Relaxed structures from a DFT study of interstitial Co inside the layer in free-standing monolayer 2H-MoTe2

They can include metastable forms and reference structures, such as a clean host or a free molecule. Learned potentials proposed many of the starting structures, and made any amorphous part.

A slab (CoMo36Te72, charge +1), relaxed in r2SCAN+rVV10:
109
Lattice="21.2375 0 0 -10.6187 18.3922 0 0 0 20" pbc="T T F"
Te -1.766 5.247 8.09
Te -8.726 17.304 8.09
Te 5.195 17.305 8.09
Te 3.556 2.035 8.203
Te 10.613 2.05 8.203
Te 14.151 2.034 8.206
Te 7.093 2.05 8.205
Te 1.77 5.127 8.205
Te 5.313 5.111 8.219
Te 8.854 5.116 8.209
Te 12.394 5.111 8.22
Te 15.936 5.127 8.203
Te -3.549 8.203 8.22
Te 0.018 8.203 8.218
Te 3.552 8.183 8.206
Te 7.087 8.176 8.21
Te 10.619 8.175 8.207
Te 14.154 8.183 8.206
Te -5.301 11.244 8.204
Te 1.77 11.244 8.207
Te 5.312 11.232 8.204
Te 8.853 11.244 8.221
Te 12.394 11.232 8.207
Te -1.766 11.25 8.21
Te -7.059 14.282 8.219
Te -3.529 14.304 8.21
Te -0.004 14.303 8.208
Te 3.527 14.283 8.22
Te 7.068 14.303 8.207
Te 10.639 14.302 8.203
Te -5.276 17.372 8.217
Te -1.766 17.368 8.206
Te 1.744 17.37 8.219
Te -0.005 2.04 8.262
Te 17.712 2.039 8.264
Te 8.853 17.383 8.262
Co 19.473 1.025 9.947
Mo 7.104 0.012 10.007
Mo 10.601 0.014 10.007
Mo 12.386 3.049 10.004
Mo 1.814 3.089 9.997
Mo 5.319 3.051 10.004
Mo 8.855 3.074 10.007
Mo 15.893 3.093 9.998
Mo -1.766 3.42 9.994
Mo -3.512 6.136 10.001
Mo -0.02 6.137 10.002
Mo 3.532 6.146 10.005
Mo 7.087 6.135 10.007
Mo 10.619 6.137 10.007
Mo 14.177 6.146 10.005
Mo -1.764 9.214 10.007
Mo 1.793 9.211 10.008
Mo 5.32 9.197 10.008
Mo 8.855 9.194 10.008
Mo 12.385 9.194 10.008
Mo 15.913 9.214 10.007
Mo 3.543 12.239 10.008
Mo 14.167 12.239 10.008
Mo -3.536 12.264 10.009
Mo 0.003 12.266 10.01
Mo 7.064 12.267 10.006
Mo 10.64 12.271 10.006
Mo -8.831 15.347 10.002
Mo -5.292 15.323 10.007
Mo -1.764 15.328 10.009
Mo 1.757 15.319 10.007
Mo 5.296 15.35 10.002
Mo 8.857 15.283 9.999
Mo -10.309 18.217 9.994
Mo 6.779 18.217 9.995
Mo -7.083 18.373 10.001
Mo 3.554 18.371 10.002
Te -0.014 2.035 11.709
Te 17.721 2.035 11.71
Te 8.853 17.395 11.71
Te 3.55 2.036 11.798
Te 14.156 2.035 11.797
Te 7.091 2.051 11.807
Te 10.615 2.051 11.809
Te 1.767 5.121 11.798
Te 5.311 5.11 11.792
Te 8.854 5.115 11.805
Te 12.396 5.11 11.791
Te 15.939 5.122 11.8
Te -3.548 8.198 11.792
Te 0.017 8.197 11.793
Te 3.552 8.181 11.808
Te 7.087 8.175 11.806
Te 10.619 8.175 11.808
Te 14.155 8.181 11.808
Te -5.302 11.243 11.812
Te -1.766 11.248 11.808
Te 1.771 11.243 11.811
Te 5.314 11.233 11.811
Te 8.853 11.246 11.793
Te 12.392 11.233 11.808
Te -7.063 14.286 11.792
Te -3.531 14.305 11.808
Te -0.002 14.304 11.81
Te 3.53 14.286 11.793
Te 7.071 14.309 11.797
Te 10.635 14.308 11.801
Te -5.281 17.375 11.793
Te -1.766 17.37 11.81
Te 1.749 17.373 11.792
Te -1.766 5.238 11.909
Te -8.734 17.31 11.908
Te 5.204 17.31 11.91

A slab (CoMo36Te72, charge +1, net moment 4 μB), relaxed in r2SCAN+rVV10:
109
Lattice="21.2375 0 0 -10.6187 18.3922 0 0 0 20" pbc="T T F"
Te -1.77 5.259 8.085
Te -8.711 17.294 8.072
Te 5.175 17.295 8.077
Te 3.558 2.019 8.204
Te 7.091 2.043 8.197
Te 10.61 2.044 8.197
Te 14.142 2.019 8.207
Te 1.766 5.119 8.209
Te 5.311 5.102 8.212
Te 8.851 5.11 8.2
Te 12.391 5.103 8.211
Te 15.936 5.123 8.21
Te -3.551 8.206 8.209
Te 0.014 8.203 8.212
Te 3.552 8.175 8.198
Te 7.085 8.169 8.199
Te 10.616 8.169 8.199
Te 14.15 8.176 8.198
Te -5.305 11.239 8.194
Te -1.768 11.248 8.196
Te 1.769 11.238 8.195
Te 5.312 11.226 8.196
Te 8.851 11.24 8.216
Te 12.39 11.226 8.196
Te -7.059 14.278 8.217
Te -3.528 14.295 8.194
Te -0.008 14.294 8.194
Te 3.523 14.278 8.218
Te 7.064 14.302 8.204
Te 10.64 14.302 8.201
Te -5.268 17.359 8.209
Te -1.768 17.36 8.195
Te 1.73 17.358 8.207
Te 0 2.055 8.28
Te 17.696 2.054 8.277
Te 8.846 17.369 8.285
Mo 7.106 0.004 9.998
Mo 10.595 0.003 9.998
Co 19.475 0.998 10.003
Mo 5.32 3.043 9.999
Mo 12.379 3.046 9.999
Mo 1.82 3.078 10
Mo 8.85 3.069 9.998
Mo 15.885 3.079 10
Mo -1.777 3.433 10.001
Mo -0.037 6.142 10
Mo 3.535 6.14 9.999
Mo 7.085 6.13 9.998
Mo 10.617 6.13 9.998
Mo 14.165 6.141 9.999
Mo -3.499 6.151 9.999
Mo -1.769 9.219 9.998
Mo 1.793 9.208 9.998
Mo 5.32 9.19 9.998
Mo 8.851 9.187 9.998
Mo 12.381 9.191 9.998
Mo 15.909 9.21 9.998
Mo 3.541 12.229 9.998
Mo 14.162 12.229 9.998
Mo -3.536 12.26 9.997
Mo 0.001 12.26 9.998
Mo 7.059 12.265 9.999
Mo 10.643 12.267 9.999
Mo -5.281 15.313 9.998
Mo -1.768 15.317 9.998
Mo 1.744 15.313 9.998
Mo 8.854 15.264 10.001
Mo -8.827 15.356 10
Mo 5.292 15.357 10
Mo -10.26 18.206 10.001
Mo 6.729 18.218 10.002
Mo -7.074 18.341 10
Mo 3.533 18.338 10
Te 0 2.056 11.723
Te 17.695 2.054 11.726
Te 8.847 17.369 11.718
Te 3.56 2.018 11.795
Te 7.092 2.043 11.8
Te 10.61 2.044 11.799
Te 14.141 2.019 11.792
Te 1.766 5.12 11.79
Te 5.311 5.102 11.785
Te 8.851 5.11 11.796
Te 12.39 5.103 11.786
Te 15.935 5.124 11.789
Te -3.551 8.208 11.787
Te 0.014 8.204 11.785
Te 3.552 8.176 11.799
Te 7.085 8.168 11.797
Te 10.617 8.168 11.798
Te 14.15 8.177 11.798
Te -5.304 11.239 11.802
Te -1.768 11.248 11.799
Te 1.769 11.238 11.801
Te 5.311 11.226 11.802
Te 8.852 11.24 11.782
Te 12.391 11.226 11.801
Te -7.058 14.277 11.78
Te -3.528 14.294 11.801
Te -0.009 14.294 11.801
Te 3.522 14.278 11.779
Te 7.063 14.301 11.796
Te 10.641 14.301 11.798
Te -5.267 17.359 11.788
Te -1.768 17.359 11.801
Te 1.729 17.358 11.79
Te -1.77 5.261 11.915
Te -8.71 17.293 11.928
Te 5.173 17.294 11.924

A slab (CoMo36Te72, charge +1, net moment 4 μB), relaxed in r2SCAN+rVV10:
109
Lattice="21.2375 0 0 -10.6187 18.3922 0 0 0 20" pbc="T T F"
Te -1.755 5.274 8.104
Te 1.787 5.281 8.115
Te -5.209 17.312 8.12
Te 5.176 17.281 8.103
Te 7.072 2.028 8.211
Te 10.624 2.044 8.197
Te 14.186 2.023 8.208
Te 0.058 2.208 8.184
Te 5.301 5.109 8.209
Te 8.85 5.097 8.21
Te 12.404 5.094 8.214
Te 15.957 5.088 8.206
Te -3.557 8.204 8.212
Te 0.008 8.244 8.21
Te 3.565 8.218 8.204
Te 7.092 8.162 8.197
Te 10.624 8.158 8.202
Te 14.156 8.157 8.197
Te -5.314 11.235 8.198
Te 5.307 11.227 8.197
Te 8.846 11.218 8.206
Te 12.394 11.225 8.211
Te -1.772 11.253 8.193
Te 1.762 11.255 8.19
Te -7.039 14.283 8.173
Te -3.524 14.286 8.213
Te -0.008 14.297 8.193
Te 3.5 14.268 8.202
Te 7.01 14.255 8.182
Te 10.612 14.284 8.209
Te 8.766 17.256 8.199
Te -1.753 17.363 8.201
Te 1.744 17.361 8.21
Te 3.488 2.018 8.286
Te 17.812 1.971 8.308
Te -8.804 17.328 8.279
Mo 10.613 0.009 10
Mo 19.83 0.829 10.001
Co 1.42 0.864 10.002
Mo 8.855 3.049 10
Mo 12.405 3.038 10
Mo 5.306 3.065 10
Mo 15.95 3.05 10
Mo -1.67 3.431 10
Mo 1.757 3.409 10
Mo -3.513 6.144 10
Mo 7.074 6.129 10
Mo 10.626 6.119 10
Mo 14.189 6.119 10
Mo 0.018 6.186 10
Mo 3.527 6.176 10
Mo -1.777 9.23 10
Mo 1.789 9.239 10
Mo 5.338 9.201 10
Mo 8.852 9.176 10
Mo 12.396 9.173 10
Mo 15.903 9.201 10
Mo -3.539 12.241 10
Mo 3.528 12.237 10
Mo 7.063 12.242 10
Mo 10.614 12.239 10
Mo -7.066 12.264 10
Mo -0.005 12.265 10
Mo 8.766 15.2 10
Mo 12.443 15.205 10
Mo -5.29 15.334 10
Mo -1.753 15.32 10
Mo 1.747 15.307 10
Mo 5.253 15.307 10
Mo 6.824 18.119 10
Mo -6.855 18.228 10.001
Mo -3.533 18.354 10
Mo 3.539 18.359 10
Te 3.488 2.018 11.715
Te 17.812 1.971 11.692
Te -8.804 17.327 11.722
Te 7.072 2.028 11.789
Te 10.625 2.044 11.803
Te 14.186 2.024 11.792
Te 0.057 2.208 11.817
Te 5.301 5.109 11.791
Te 8.85 5.097 11.79
Te 12.404 5.094 11.786
Te 15.957 5.088 11.794
Te -3.557 8.204 11.788
Te 0.008 8.244 11.79
Te 3.565 8.218 11.796
Te 7.092 8.162 11.803
Te 10.624 8.158 11.797
Te 14.156 8.157 11.803
Te -5.314 11.235 11.802
Te 5.307 11.227 11.803
Te 8.846 11.218 11.794
Te 12.394 11.224 11.789
Te -1.771 11.253 11.807
Te 1.762 11.255 11.809
Te -7.039 14.283 11.827
Te -3.524 14.286 11.787
Te -0.008 14.297 11.807
Te 3.5 14.268 11.798
Te 7.009 14.254 11.818
Te 10.612 14.284 11.791
Te 8.766 17.256 11.802
Te -1.753 17.363 11.799
Te 1.744 17.361 11.79
Te -1.755 5.275 11.896
Te 1.787 5.282 11.885
Te -5.209 17.312 11.88
Te 5.175 17.281 11.897

A slab (CoMo36Te72, charge +2, net moment 3 μB), relaxed in HSE06:
109
Lattice="21.0747 0 0 -10.5374 18.2512 0 0 0 20" pbc="T T F"
Te -1.755 5.215 8.089
Te -8.654 17.166 8.089
Te 5.145 17.166 8.089
Te 3.535 2.017 8.211
Te 7.04 2.035 8.206
Te 10.525 2.035 8.206
Te 14.03 2.018 8.21
Te 1.758 5.094 8.21
Te 5.272 5.072 8.224
Te 8.782 5.077 8.21
Te 12.292 5.072 8.224
Te 15.806 5.095 8.21
Te -3.525 8.141 8.225
Te 0.015 8.141 8.225
Te 3.526 8.121 8.206
Te 7.032 8.109 8.21
Te 10.533 8.11 8.21
Te 14.039 8.121 8.206
Te 5.269 11.139 8.206
Te 12.296 11.14 8.206
Te -5.264 11.157 8.207
Te -1.755 11.165 8.208
Te 1.754 11.156 8.208
Te 8.782 11.152 8.224
Te -7.006 14.171 8.225
Te -3.502 14.191 8.209
Te -0.007 14.191 8.209
Te 3.496 14.17 8.226
Te 7.006 14.184 8.211
Te 10.559 14.184 8.211
Te -5.236 17.236 8.225
Te -1.755 17.234 8.208
Te 1.726 17.236 8.225
Te 0.023 2.04 8.266
Te 17.541 2.041 8.267
Te 8.783 17.214 8.266
Mo 7.049 0.016 10.004
Mo 10.516 0.016 10.004
Co 19.321 1.014 9.995
Mo 5.28 3.024 10.003
Mo 12.285 3.024 10.003
Mo 1.811 3.074 10
Mo 8.782 3.053 10.004
Mo 15.753 3.075 9.999
Mo -1.755 3.403 9.997
Mo -3.476 6.083 10
Mo -0.034 6.082 10.001
Mo 3.502 6.102 10.003
Mo 7.032 6.088 10.005
Mo 10.533 6.088 10.005
Mo 14.063 6.103 10.002
Mo -1.755 9.148 10.003
Mo 1.782 9.139 10.004
Mo 5.279 9.121 10.005
Mo 8.782 9.12 10.005
Mo 12.286 9.122 10.004
Mo 15.783 9.139 10.003
Mo 3.515 12.141 10.004
Mo 14.05 12.141 10.004
Mo -3.51 12.169 10.005
Mo 0 12.169 10.005
Mo 7.005 12.17 10.004
Mo 10.56 12.17 10.003
Mo -8.764 15.243 10.001
Mo -5.249 15.199 10.004
Mo -1.755 15.208 10.005
Mo 1.739 15.199 10.004
Mo 5.254 15.243 10.001
Mo 8.782 15.15 10
Mo -10.224 18.072 9.998
Mo 6.715 18.072 9.998
Mo -7.043 18.222 10.001
Mo 3.533 18.222 10.001
Te 0.021 2.039 11.729
Te 17.543 2.041 11.728
Te 8.783 17.217 11.73
Te 3.532 2.017 11.791
Te 7.039 2.035 11.802
Te 10.526 2.035 11.801
Te 14.033 2.017 11.791
Te 1.756 5.092 11.792
Te 5.271 5.071 11.783
Te 8.782 5.077 11.799
Te 12.294 5.071 11.783
Te 15.808 5.093 11.791
Te -3.524 8.138 11.78
Te 0.014 8.138 11.78
Te 3.525 8.12 11.802
Te 7.031 8.109 11.8
Te 10.534 8.109 11.799
Te 14.04 8.12 11.801
Te 5.269 11.14 11.802
Te 12.296 11.14 11.802
Te -5.265 11.156 11.801
Te -1.755 11.164 11.8
Te 1.755 11.156 11.801
Te 8.782 11.153 11.784
Te -7.008 14.172 11.781
Te -3.503 14.192 11.8
Te -0.007 14.192 11.8
Te 3.498 14.172 11.78
Te 7.007 14.187 11.792
Te 10.558 14.187 11.792
Te -5.238 17.237 11.781
Te -1.755 17.235 11.801
Te 1.729 17.237 11.78
Te -1.755 5.211 11.91
Te -8.657 17.168 11.911
Te 5.148 17.168 11.911

A slab (CoMo36Te72, charge +2, net moment 1 μB), relaxed in HSE06:
109
Lattice="21.0747 0 0 -10.5374 18.2512 0 0 0 20" pbc="T T F"
Te -1.755 5.209 8.099
Te -8.668 17.17 8.078
Te 5.156 17.17 8.079
Te 3.529 2.018 8.209
Te 7.038 2.034 8.201
Te 10.526 2.033 8.201
Te 14.035 2.018 8.21
Te 1.753 5.09 8.214
Te 5.269 5.07 8.222
Te 8.782 5.074 8.206
Te 12.295 5.07 8.222
Te 15.811 5.09 8.214
Te -3.525 8.138 8.226
Te 0.014 8.138 8.226
Te 3.523 8.118 8.205
Te 7.03 8.106 8.207
Te 10.534 8.106 8.207
Te 14.041 8.118 8.206
Te 5.267 11.136 8.203
Te 8.782 11.146 8.222
Te 12.296 11.136 8.203
Te -5.265 11.156 8.205
Te -1.756 11.163 8.209
Te 1.754 11.156 8.205
Te -7.013 14.173 8.224
Te -3.506 14.193 8.205
Te -0.006 14.193 8.205
Te 3.501 14.172 8.223
Te 7.005 14.178 8.209
Te 10.559 14.177 8.208
Te -5.245 17.239 8.224
Te -1.756 17.235 8.204
Te 1.733 17.239 8.224
Te 0.003 2.033 8.283
Te 17.562 2.032 8.283
Te 8.781 17.206 8.277
Mo 7.047 0.016 10
Mo 10.517 0.015 10
Co 19.32 1.014 10.014
Mo 5.279 3.02 10
Mo 12.285 3.02 10
Mo 1.812 3.07 10.004
Mo 8.782 3.05 10
Mo 15.753 3.07 10.004
Mo -1.753 3.414 10.016
Mo -3.482 6.085 10.007
Mo -0.029 6.085 10.007
Mo 3.5 6.1 10.003
Mo 7.031 6.084 10.001
Mo 10.533 6.085 10.001
Mo 14.064 6.099 10.003
Mo -1.755 9.146 10.004
Mo 1.78 9.141 10.003
Mo 5.278 9.119 10.002
Mo 8.782 9.115 10.001
Mo 12.285 9.119 10.002
Mo 15.783 9.141 10.003
Mo 3.516 12.141 10.001
Mo 14.048 12.141 10.001
Mo -3.512 12.172 10.002
Mo 0.001 12.172 10.002
Mo 7.004 12.164 10.001
Mo 10.56 12.165 10.001
Mo 8.784 15.141 9.999
Mo -8.776 15.246 9.999
Mo -5.254 15.202 10
Mo -1.756 15.209 10
Mo 1.743 15.201 10
Mo 5.263 15.246 9.999
Mo -10.234 18.041 9.997
Mo 6.724 18.04 9.996
Mo -7.057 18.227 10
Mo 3.545 18.226 9.999
Te 0.009 2.036 11.729
Te 17.556 2.035 11.73
Te 8.781 17.212 11.722
Te 3.532 2.017 11.793
Te 7.038 2.033 11.799
Te 10.526 2.033 11.799
Te 14.032 2.016 11.792
Te 1.757 5.09 11.795
Te 5.271 5.068 11.78
Te 8.782 5.073 11.795
Te 12.293 5.068 11.781
Te 15.807 5.09 11.796
Te -3.527 8.142 11.784
Te 0.016 8.142 11.784
Te 3.524 8.119 11.8
Te 7.03 8.105 11.796
Te 10.533 8.105 11.796
Te 14.039 8.118 11.8
Te 5.267 11.137 11.8
Te 8.782 11.146 11.781
Te 12.296 11.137 11.8
Te -5.266 11.158 11.799
Te -1.756 11.166 11.797
Te 1.755 11.158 11.798
Te -7.013 14.174 11.776
Te -3.506 14.195 11.796
Te -0.005 14.195 11.796
Te 3.502 14.174 11.777
Te 7.004 14.18 11.79
Te 10.56 14.18 11.792
Te -5.245 17.24 11.776
Te -1.756 17.235 11.796
Te 1.734 17.239 11.775
Te -1.755 5.218 11.922
Te -8.67 17.171 11.919
Te 5.158 17.171 11.918

A slab (CoMo36Te72, charge +1, net moment 4 μB), relaxed in HSE06:
109
Lattice="21.0747 0 0 -10.5374 18.2512 0 0 0 20" pbc="T T F"
Te -1.762 5.227 8.09
Te -8.641 17.155 8.075
Te 5.13 17.164 8.091
Te 3.535 2.008 8.208
Te 7.038 2.031 8.202
Te 10.524 2.032 8.206
Te 14.025 2.011 8.216
Te 1.754 5.089 8.213
Te 5.268 5.067 8.225
Te 8.781 5.075 8.209
Te 12.293 5.07 8.219
Te 15.809 5.101 8.217
Te 0.011 8.142 8.226
Te 3.523 8.119 8.204
Te 7.029 8.11 8.208
Te 10.533 8.109 8.208
Te 14.04 8.121 8.207
Te -3.526 8.155 8.213
Te 5.268 11.141 8.205
Te 12.298 11.141 8.203
Te -5.262 11.157 8.204
Te -1.755 11.166 8.205
Te 1.754 11.156 8.203
Te 8.784 11.155 8.224
Te -6.999 14.165 8.222
Te -3.501 14.189 8.203
Te -0.01 14.188 8.205
Te 3.493 14.171 8.225
Te 7.008 14.189 8.214
Te 10.566 14.185 8.208
Te -5.23 17.231 8.223
Te -1.756 17.231 8.204
Te 1.713 17.228 8.214
Te 17.534 2.042 8.276
Te 0.011 2.05 8.284
Te 8.764 17.218 8.284
Mo 7.054 0.012 10
Mo 10.513 0.007 10
Co 19.342 1.004 9.997
Mo 5.281 3.015 10
Mo 8.778 3.049 10
Mo 12.277 3.029 10
Mo 1.826 3.07 10
Mo 15.755 3.071 10
Mo -1.785 3.418 9.999
Mo -3.476 6.123 10
Mo -0.036 6.089 10
Mo 3.5 6.103 10
Mo 7.03 6.087 10
Mo 10.534 6.086 10
Mo 14.053 6.104 10
Mo 1.78 9.142 10
Mo 5.276 9.121 10
Mo 8.781 9.12 10
Mo 12.286 9.124 10
Mo 15.789 9.144 10
Mo -1.762 9.155 10
Mo 3.51 12.14 10
Mo 14.055 12.137 10
Mo -3.508 12.172 10
Mo 0 12.168 10
Mo 7.004 12.168 10
Mo 10.566 12.171 10
Mo 8.794 15.137 10
Mo -8.749 15.228 10
Mo -5.243 15.194 10
Mo -1.757 15.204 10
Mo 1.729 15.2 10
Mo 5.245 15.239 10
Mo -10.176 18.041 10
Mo 6.688 18.091 10
Mo -7.028 18.214 10
Mo 3.497 18.202 10
Te 0.01 2.05 11.715
Te 17.534 2.042 11.723
Te 8.764 17.219 11.715
Te 3.535 2.008 11.792
Te 7.038 2.031 11.798
Te 10.524 2.032 11.794
Te 14.025 2.011 11.783
Te 1.754 5.089 11.787
Te 5.268 5.067 11.776
Te 8.781 5.075 11.792
Te 12.293 5.07 11.781
Te 15.809 5.1 11.783
Te 0.011 8.141 11.774
Te 3.523 8.119 11.796
Te 7.029 8.109 11.793
Te 10.533 8.109 11.792
Te 14.04 8.121 11.794
Te -3.526 8.154 11.787
Te 5.268 11.141 11.796
Te 12.298 11.141 11.797
Te -5.262 11.157 11.797
Te -1.755 11.166 11.796
Te 1.754 11.156 11.797
Te 8.784 11.156 11.776
Te -7 14.165 11.778
Te -3.501 14.189 11.797
Te -0.01 14.188 11.795
Te 3.493 14.171 11.775
Te 7.008 14.189 11.786
Te 10.566 14.185 11.792
Te -5.231 17.231 11.777
Te -1.756 17.231 11.796
Te 1.713 17.228 11.786
Te -1.762 5.226 11.91
Te -8.641 17.155 11.925
Te 5.131 17.165 11.908

A slab (CoMo36Te72, charge +1, net moment 4 μB), relaxed in HSE06:
109
Lattice="21.0747 0 0 -10.5374 18.2512 0 0 0 20" pbc="T T F"
Te 1.771 5.246 8.122
Te -1.75 5.254 8.113
Te -5.158 17.18 8.13
Te 5.13 17.154 8.112
Te 7.02 2.018 8.219
Te 10.541 2.034 8.203
Te 14.069 2.015 8.214
Te 0.032 2.224 8.185
Te 5.261 5.077 8.215
Te 8.781 5.066 8.216
Te 12.305 5.062 8.222
Te 15.829 5.06 8.212
Te 7.037 8.105 8.204
Te 10.541 8.102 8.208
Te 14.046 8.103 8.205
Te -3.532 8.153 8.217
Te 0.01 8.189 8.215
Te 3.538 8.16 8.212
Te 5.265 11.145 8.202
Te 8.776 11.138 8.214
Te 12.301 11.142 8.218
Te -5.268 11.153 8.201
Te -1.755 11.171 8.2
Te 1.75 11.173 8.198
Te -6.977 14.168 8.183
Te -3.491 14.179 8.219
Te -0.005 14.191 8.198
Te 3.472 14.162 8.209
Te 6.954 14.151 8.188
Te 10.535 14.178 8.219
Te 8.689 17.132 8.214
Te -1.735 17.232 8.207
Te 1.728 17.232 8.217
Te 3.467 2.002 8.292
Te 17.665 1.97 8.314
Te -8.699 17.174 8.253
Mo 10.531 0.016 10
Co 1.388 0.832 10
Mo 19.666 0.84 10
Mo 8.788 3.033 10
Mo 12.305 3.021 10
Mo 15.815 3.039 10
Mo 5.268 3.05 10
Mo -1.669 3.426 10
Mo 1.743 3.389 10
Mo -3.495 6.112 10
Mo 0.017 6.15 10
Mo 3.501 6.133 10
Mo 7.018 6.088 10
Mo 10.541 6.08 10
Mo 14.078 6.081 10
Mo 5.296 9.137 10
Mo 8.784 9.111 10
Mo 12.298 9.107 10
Mo 15.781 9.14 10
Mo -1.762 9.164 10
Mo 1.775 9.173 10
Mo 3.502 12.147 10
Mo 10.534 12.147 10
Mo -7.002 12.165 10
Mo -3.509 12.15 10
Mo -0.002 12.176 10
Mo 7.003 12.154 10
Mo 8.697 15.084 10
Mo 12.357 15.088 10
Mo -5.239 15.215 10
Mo -1.735 15.205 10
Mo 1.734 15.193 10
Mo 5.21 15.194 10
Mo 6.762 17.991 10
Mo -6.795 18.086 10
Mo -3.496 18.217 10
Mo 3.506 18.226 10
Te 3.467 2.002 11.708
Te 17.665 1.97 11.686
Te -8.698 17.174 11.748
Te 7.02 2.018 11.78
Te 10.54 2.034 11.797
Te 14.069 2.015 11.786
Te 0.032 2.223 11.816
Te 5.261 5.077 11.785
Te 8.78 5.066 11.784
Te 12.305 5.062 11.778
Te 15.829 5.06 11.788
Te 7.037 8.105 11.796
Te 10.541 8.102 11.792
Te 14.046 8.103 11.795
Te -3.532 8.153 11.782
Te 0.01 8.189 11.785
Te 3.538 8.16 11.788
Te 5.265 11.145 11.797
Te 8.776 11.138 11.786
Te 12.302 11.142 11.782
Te -5.268 11.153 11.799
Te -1.755 11.171 11.799
Te 1.75 11.173 11.802
Te -6.977 14.168 11.818
Te -3.491 14.179 11.781
Te -0.005 14.191 11.801
Te 3.472 14.162 11.791
Te 6.954 14.151 11.812
Te 10.534 14.178 11.781
Te 8.689 17.133 11.786
Te -1.735 17.232 11.793
Te 1.728 17.232 11.782
Te 1.772 5.246 11.877
Te -1.75 5.255 11.887
Te -5.157 17.18 11.87
Te 5.13 17.154 11.888

A slab (CoMo36Te72, charge +1, net moment 2 μB), relaxed in HSE06:
109
Lattice="21.0747 0 0 -10.5374 18.2512 0 0 0 20" pbc="T T F"
Te -1.759 5.201 8.103
Te -8.645 17.16 8.104
Te 5.156 17.176 8.103
Te 3.53 2.015 8.212
Te 7.036 2.032 8.205
Te 10.523 2.033 8.205
Te 14.025 2.019 8.21
Te 1.756 5.088 8.208
Te 5.267 5.07 8.222
Te 8.78 5.076 8.209
Te 12.291 5.072 8.221
Te 15.803 5.098 8.21
Te -3.524 8.14 8.219
Te 0.012 8.134 8.224
Te 3.522 8.12 8.205
Te 7.029 8.111 8.208
Te 10.532 8.112 8.209
Te 14.039 8.123 8.205
Te 5.268 11.143 8.205
Te 12.297 11.144 8.205
Te -5.261 11.154 8.204
Te -1.753 11.161 8.206
Te 1.755 11.156 8.204
Te 8.781 11.157 8.222
Te -6.998 14.166 8.218
Te -3.499 14.189 8.206
Te -0.004 14.191 8.206
Te 3.5 14.176 8.224
Te 7.01 14.189 8.208
Te 10.558 14.189 8.212
Te -5.228 17.231 8.218
Te -1.752 17.233 8.204
Te 1.727 17.235 8.218
Te 0.018 2.028 8.266
Te 17.526 2.05 8.274
Te 8.791 17.224 8.266
Mo 7.052 0.009 10
Mo 10.517 0.011 10
Co 19.342 1.002 9.996
Mo 5.279 3.024 10
Mo 12.278 3.027 10
Mo 1.808 3.075 9.999
Mo 8.779 3.05 10
Mo 15.74 3.081 10
Mo -1.785 3.373 10
Mo -3.486 6.099 10
Mo -0.026 6.084 10
Mo 3.5 6.101 10
Mo 7.028 6.089 10
Mo 10.531 6.089 10
Mo 14.056 6.107 10
Mo -1.758 9.146 10
Mo 1.778 9.14 10
Mo 5.276 9.123 10
Mo 8.78 9.122 10
Mo 12.286 9.126 10
Mo 15.788 9.14 10
Mo 3.512 12.144 10
Mo 14.057 12.141 10
Mo -3.506 12.168 10
Mo 0.002 12.168 10
Mo 7.004 12.172 10
Mo 10.559 12.17 10
Mo -8.746 15.219 9.999
Mo -5.244 15.197 10
Mo -1.752 15.206 10
Mo 1.739 15.203 10
Mo 5.257 15.234 10
Mo 8.779 15.15 9.999
Mo -10.228 18.074 9.997
Mo 6.726 18.113 10
Mo -7.014 18.219 9.999
Mo 3.514 18.223 10
Te 0.016 2.027 11.731
Te 17.525 2.051 11.725
Te 8.791 17.225 11.731
Te 3.529 2.015 11.787
Te 7.036 2.032 11.795
Te 10.524 2.033 11.795
Te 14.025 2.019 11.79
Te 1.756 5.087 11.791
Te 5.267 5.07 11.778
Te 8.78 5.076 11.791
Te 12.291 5.072 11.779
Te 15.802 5.098 11.79
Te -3.524 8.14 11.781
Te 0.012 8.134 11.776
Te 3.522 8.12 11.795
Te 7.029 8.111 11.793
Te 10.533 8.112 11.791
Te 14.039 8.123 11.795
Te 5.268 11.144 11.795
Te 12.297 11.144 11.795
Te -5.261 11.155 11.795
Te -1.753 11.162 11.794
Te 1.755 11.156 11.796
Te 8.782 11.157 11.778
Te -6.998 14.166 11.781
Te -3.499 14.189 11.794
Te -0.004 14.191 11.794
Te 3.5 14.176 11.776
Te 7.011 14.189 11.791
Te 10.558 14.19 11.787
Te -5.229 17.231 11.781
Te -1.752 17.233 11.795
Te 1.727 17.236 11.781
Te -1.759 5.201 11.897
Te -8.647 17.161 11.893
Te 5.156 17.176 11.897
